Relaxed structures from a DFT study of interstitial Li inside the layer in free-standing monolayer 2H-MoSe2

They can include metastable forms and reference structures, such as a clean host or a free molecule. Learned potentials proposed many of the starting structures, and made any amorphous part.

A slab (LiMo36Se72, charge -1, net moment 2 μB), relaxed in rev-vdW-DF2:
109
Lattice="19.8217 0 0 -9.9108 17.1661 0 0 0 19" pbc="T T F"
Se -1.655 4.93 7.731
Se -8.125 16.134 7.729
Se 4.814 16.134 7.732
Se 3.304 1.895 7.832
Se 6.608 1.908 7.823
Se 9.904 1.909 7.825
Se 13.208 1.897 7.834
Se 1.639 4.78 7.833
Se 4.946 4.766 7.832
Se 8.256 4.771 7.827
Se 11.566 4.766 7.834
Se 14.873 4.779 7.834
Se 3.302 7.635 7.824
Se 6.605 7.63 7.826
Se 9.907 7.631 7.827
Se 13.21 7.634 7.825
Se -3.316 7.674 7.825
Se 0.006 7.675 7.824
Se -4.952 10.495 7.817
Se -1.654 10.506 7.817
Se 1.643 10.496 7.817
Se 4.95 10.489 7.824
Se 8.256 10.499 7.832
Se 11.562 10.489 7.824
Se -6.577 13.324 7.823
Se -3.293 13.346 7.815
Se -0.014 13.346 7.817
Se 3.268 13.323 7.825
Se 6.591 13.357 7.833
Se 9.921 13.357 7.832
Se -4.915 16.2 7.822
Se -1.654 16.207 7.817
Se 1.608 16.201 7.825
Se -0.015 1.903 7.897
Se 16.527 1.902 7.898
Se 8.256 16.229 7.898
Mo 9.886 -0.002 9.497
Li 18.166 0.956 9.509
Mo 1.67 2.875 9.501
Mo 4.958 2.851 9.498
Mo 8.256 2.863 9.497
Mo 11.553 2.851 9.5
Mo 14.841 2.876 9.504
Mo -1.653 3.214 9.504
Mo 3.294 5.735 9.498
Mo 6.604 5.723 9.497
Mo 9.908 5.724 9.498
Mo 13.219 5.734 9.5
Mo -3.284 5.779 9.501
Mo -0.027 5.781 9.499
Mo -4.966 8.606 9.497
Mo -1.654 8.618 9.497
Mo 1.657 8.606 9.497
Mo 4.953 8.584 9.497
Mo 8.256 8.585 9.498
Mo 11.559 8.585 9.498
Mo -6.596 11.428 9.496
Mo -3.301 11.449 9.495
Mo -0.007 11.449 9.496
Mo 3.287 11.428 9.497
Mo 6.591 11.446 9.499
Mo 9.921 11.446 9.498
Mo -8.202 14.299 9.498
Mo -4.928 14.29 9.495
Mo -1.654 14.301 9.495
Mo 1.621 14.29 9.497
Mo 4.893 14.298 9.5
Mo 8.257 14.281 9.502
Mo -9.609 16.994 9.502
Mo 6.3 16.991 9.504
Mo -6.572 17.117 9.497
Mo 3.264 17.122 9.501
Mo -3.284 17.164 9.496
Se -0.013 1.903 11.109
Se 16.527 1.902 11.11
Se 8.257 16.227 11.11
Se 3.306 1.894 11.166
Se 6.608 1.907 11.17
Se 9.902 1.907 11.172
Se 13.206 1.896 11.169
Se 1.64 4.782 11.167
Se 4.947 4.766 11.164
Se 8.255 4.77 11.169
Se 11.564 4.767 11.165
Se 14.873 4.782 11.169
Se 3.302 7.636 11.171
Se 6.605 7.63 11.169
Se 9.907 7.631 11.169
Se 13.21 7.636 11.172
Se -3.315 7.677 11.171
Se 0.006 7.677 11.171
Se -4.951 10.497 11.176
Se -1.655 10.507 11.175
Se 1.642 10.496 11.176
Se 4.949 10.488 11.172
Se 8.256 10.498 11.164
Se 11.564 10.489 11.171
Se -6.574 13.323 11.169
Se -3.293 13.346 11.175
Se -0.015 13.346 11.175
Se 3.266 13.322 11.172
Se 6.59 13.355 11.168
Se 9.923 13.356 11.166
Se -4.914 16.198 11.17
Se -1.655 16.205 11.175
Se 1.605 16.199 11.171
Se -1.655 4.934 11.271
Se -8.12 16.132 11.269
Se 4.81 16.132 11.271

A slab (LiMo36Se72, charge -2, net moment 1 μB), relaxed in rev-vdW-DF2:
109
Lattice="19.8217 0 0 -9.9108 17.1661 0 0 0 19" pbc="T T F"
Se -1.655 4.928 7.723
Se -8.106 16.124 7.698
Se 4.816 16.136 7.723
Se 3.298 1.88 7.835
Se 6.607 1.901 7.827
Se 9.903 1.903 7.828
Se 13.204 1.89 7.835
Se 1.638 4.769 7.831
Se 4.943 4.757 7.837
Se 8.256 4.768 7.831
Se 11.569 4.765 7.835
Se 14.876 4.786 7.835
Se 3.304 7.631 7.827
Se 6.607 7.63 7.83
Se 9.911 7.633 7.831
Se 13.215 7.638 7.828
Se -3.31 7.677 7.825
Se 0.009 7.667 7.83
Se -4.943 10.496 7.82
Se -1.647 10.503 7.82
Se 1.648 10.493 7.821
Se 4.954 10.49 7.827
Se 8.263 10.507 7.837
Se 11.569 10.495 7.827
Se -6.564 13.322 7.827
Se -3.283 13.34 7.819
Se -0.008 13.341 7.82
Se 3.276 13.325 7.83
Se 6.599 13.364 7.831
Se 9.932 13.371 7.835
Se -4.908 16.19 7.827
Se -1.65 16.199 7.82
Se 1.608 16.195 7.825
Se -0.034 1.895 7.908
Se 16.513 1.911 7.894
Se 8.253 16.249 7.908
Li 18.221 0.923 9.498
Mo 4.956 2.84 9.5
Mo 11.551 2.85 9.5
Mo 1.661 2.87 9.5
Mo 8.254 2.858 9.5
Mo 14.842 2.875 9.499
Mo -1.687 3.214 9.5
Mo 3.292 5.73 9.5
Mo 6.603 5.72 9.5
Mo 9.911 5.723 9.5
Mo 13.219 5.738 9.5
Mo -3.271 5.788 9.5
Mo -0.028 5.768 9.5
Mo -4.959 8.609 9.5
Mo -1.651 8.618 9.5
Mo 1.661 8.603 9.5
Mo 4.955 8.583 9.5
Mo 8.259 8.588 9.5
Mo 11.563 8.589 9.5
Mo -6.585 11.427 9.5
Mo -3.292 11.446 9.5
Mo -0.001 11.445 9.5
Mo 3.291 11.427 9.5
Mo 6.595 11.451 9.5
Mo 9.93 11.455 9.5
Mo -8.177 14.317 9.5
Mo -4.913 14.281 9.5
Mo -1.647 14.295 9.5
Mo 1.623 14.288 9.5
Mo 4.902 14.307 9.5
Mo 8.256 14.293 9.499
Mo -9.56 16.965 9.5
Mo 6.283 17.02 9.5
Mo -6.576 17.089 9.5
Mo 3.263 17.105 9.5
Mo -3.277 17.156 9.5
Mo -0.024 17.157 9.5
Se -0.033 1.895 11.092
Se 16.512 1.911 11.106
Se 8.253 16.248 11.092
Se 3.298 1.88 11.164
Se 6.607 1.901 11.173
Se 9.904 1.903 11.172
Se 13.205 1.891 11.164
Se 1.638 4.77 11.168
Se 4.943 4.757 11.163
Se 8.256 4.768 11.169
Se 11.569 4.765 11.164
Se 14.876 4.786 11.164
Se 3.304 7.631 11.173
Se 6.607 7.63 11.17
Se 9.91 7.633 11.169
Se 13.215 7.638 11.172
Se -3.31 7.677 11.174
Se 0.009 7.667 11.17
Se -4.943 10.496 11.18
Se -1.647 10.503 11.18
Se 1.648 10.493 11.179
Se 4.955 10.49 11.172
Se 8.263 10.507 11.163
Se 11.568 10.495 11.173
Se -6.564 13.322 11.172
Se -3.283 13.34 11.181
Se -0.008 13.341 11.18
Se 3.276 13.325 11.17
Se 6.6 13.364 11.168
Se 9.932 13.371 11.164
Se -4.908 16.19 11.172
Se -1.65 16.2 11.18
Se 1.608 16.195 11.174
Se -1.655 4.928 11.277
Se -8.105 16.124 11.302
Se 4.815 16.136 11.277
